Relaxed structures: Pm-3m AuZn(110) on Fm-3m Rh(110)

3 cells of AuZn(110) on 4 of Rh(110), with [1-11] along [1-10]; the film is strained by −1.3% and −1.3% in the plane and +1.7% along its normal. The learned potential PET-MAD placed the film on the substrate, for up to three pairs of terminations. DFT then relaxed up to 6 Å on each side of the interface, with the rest of the substrate held and the rest of the film rigid, and the same atoms of each slab alone.

The interface (18 Au, 36 Rh and 18 Zn atoms), relaxed in r2SCAN+rVV10:
72
Lattice="5.3662 0 0 0 7.589 0 0 0 38.4" pbc="T T F"
Rh 0.005 3.792 7.213
Rh 2.688 3.792 7.213
Rh 0.005 7.587 7.213
Rh 2.688 7.587 7.213
Rh 1.343 1.897 8.416
Rh 4.026 1.897 8.416
Rh 1.343 5.692 8.416
Rh 4.026 5.692 8.416
Rh 0.002 0.001 9.775
Rh 2.685 0.001 9.775
Rh 0.002 3.796 9.775
Rh 2.685 3.796 9.775
Rh 1.342 1.897 11.146
Rh 4.025 1.897 11.146
Rh 1.342 5.692 11.146
Rh 4.025 5.692 11.146
Rh 0 0 12.442
Rh 2.683 0 12.442
Rh 0 3.795 12.442
Rh 2.683 3.795 12.442
Rh 1.34 1.897 13.794
Rh 4.024 1.897 13.775
Rh 1.342 5.692 13.775
Rh 4.026 5.693 13.794
Rh 0 0 15.132
Rh 2.683 0 15.124
Rh 0 3.795 15.13
Rh 2.683 3.795 15.126
Rh 4.021 1.893 16.433
Rh 1.344 5.696 16.433
Rh 1.342 1.896 16.457
Rh 4.024 5.694 16.457
Rh 0 0.001 17.789
Rh 2.683 0.001 17.813
Rh 0 3.794 17.779
Rh 2.683 3.795 17.795
Zn 4.093 1.924 19.087
Zn 1.272 5.666 19.084
Au 1.425 1.941 19.305
Au 3.941 5.65 19.3
Zn 2.682 7.586 20.49
Zn 2.681 3.801 20.68
Au 0 7.587 20.678
Au -0.001 3.798 20.845
Zn 0.945 1.808 22.242
Au 3.609 1.799 22.183
Au 1.752 5.797 22.198
Zn 4.416 5.784 22.247
Zn 2.709 7.579 24.029
Zn 4.614 2.586 24.424
Zn 0.75 4.946 24.417
Au 0.022 7.564 24.378
Au 1.927 2.479 24.508
Au 3.44 5.068 24.506
Zn 0.896 1.243 26.678
Au 3.579 1.243 26.678
Au 0.002 3.773 26.678
Zn 2.685 3.773 26.678
Au 1.791 6.303 26.678
Zn 4.474 6.303 26.678
Au 1.791 2.509 28.896
Zn 4.473 2.509 28.931
Zn 0.896 5.039 28.931
Au 3.58 5.039 28.896
Au 0.003 7.568 28.896
Zn 2.685 7.569 28.931
Au 3.579 1.239 31.154
Au 0.002 3.769 31.154
Au 1.791 6.299 31.154
Zn 0.896 1.242 31.256
Zn 2.685 3.771 31.256
Zn 4.474 6.301 31.256

The strained slab of Pm-3m AuZn(110) alone (18 Au and 18 Zn atoms), relaxed in r2SCAN+rVV10:
36
Lattice="5.3662 0 0 0 7.589 0 0 0 25.6" pbc="T T F"
Zn 4.465 2.518 7.068
Zn 0.883 5.046 7.067
Zn 2.675 7.577 7.068
Au 1.782 2.519 7.16
Au 3.567 5.047 7.16
Au 5.357 7.578 7.16
Zn 0.885 1.255 9.36
Zn 2.673 3.784 9.364
Zn 4.46 6.313 9.361
Au 3.568 1.255 9.484
Au 5.356 3.784 9.485
Au 1.777 6.314 9.481
Au 1.779 2.518 11.66
Zn 4.463 2.518 11.692
Zn 0.888 5.048 11.691
Au 3.571 5.048 11.66
Zn 2.672 7.576 11.691
Au 5.356 7.577 11.659
Zn 0.89 1.25 13.922
Au 3.573 1.25 13.922
Zn 2.679 3.78 13.922
Au 5.362 3.78 13.922
Au 1.785 6.309 13.922
Zn 4.468 6.309 13.922
Au 1.785 2.516 16.14
Au 3.574 5.045 16.14
Au 5.363 7.575 16.14
Zn 4.467 2.516 16.176
Zn 0.89 5.045 16.176
Zn 2.678 7.575 16.176
Au 3.573 1.246 18.398
Au 5.362 3.776 18.398
Au 1.785 6.305 18.398
Zn 0.89 1.248 18.5
Zn 2.679 3.778 18.5
Zn 4.468 6.308 18.5
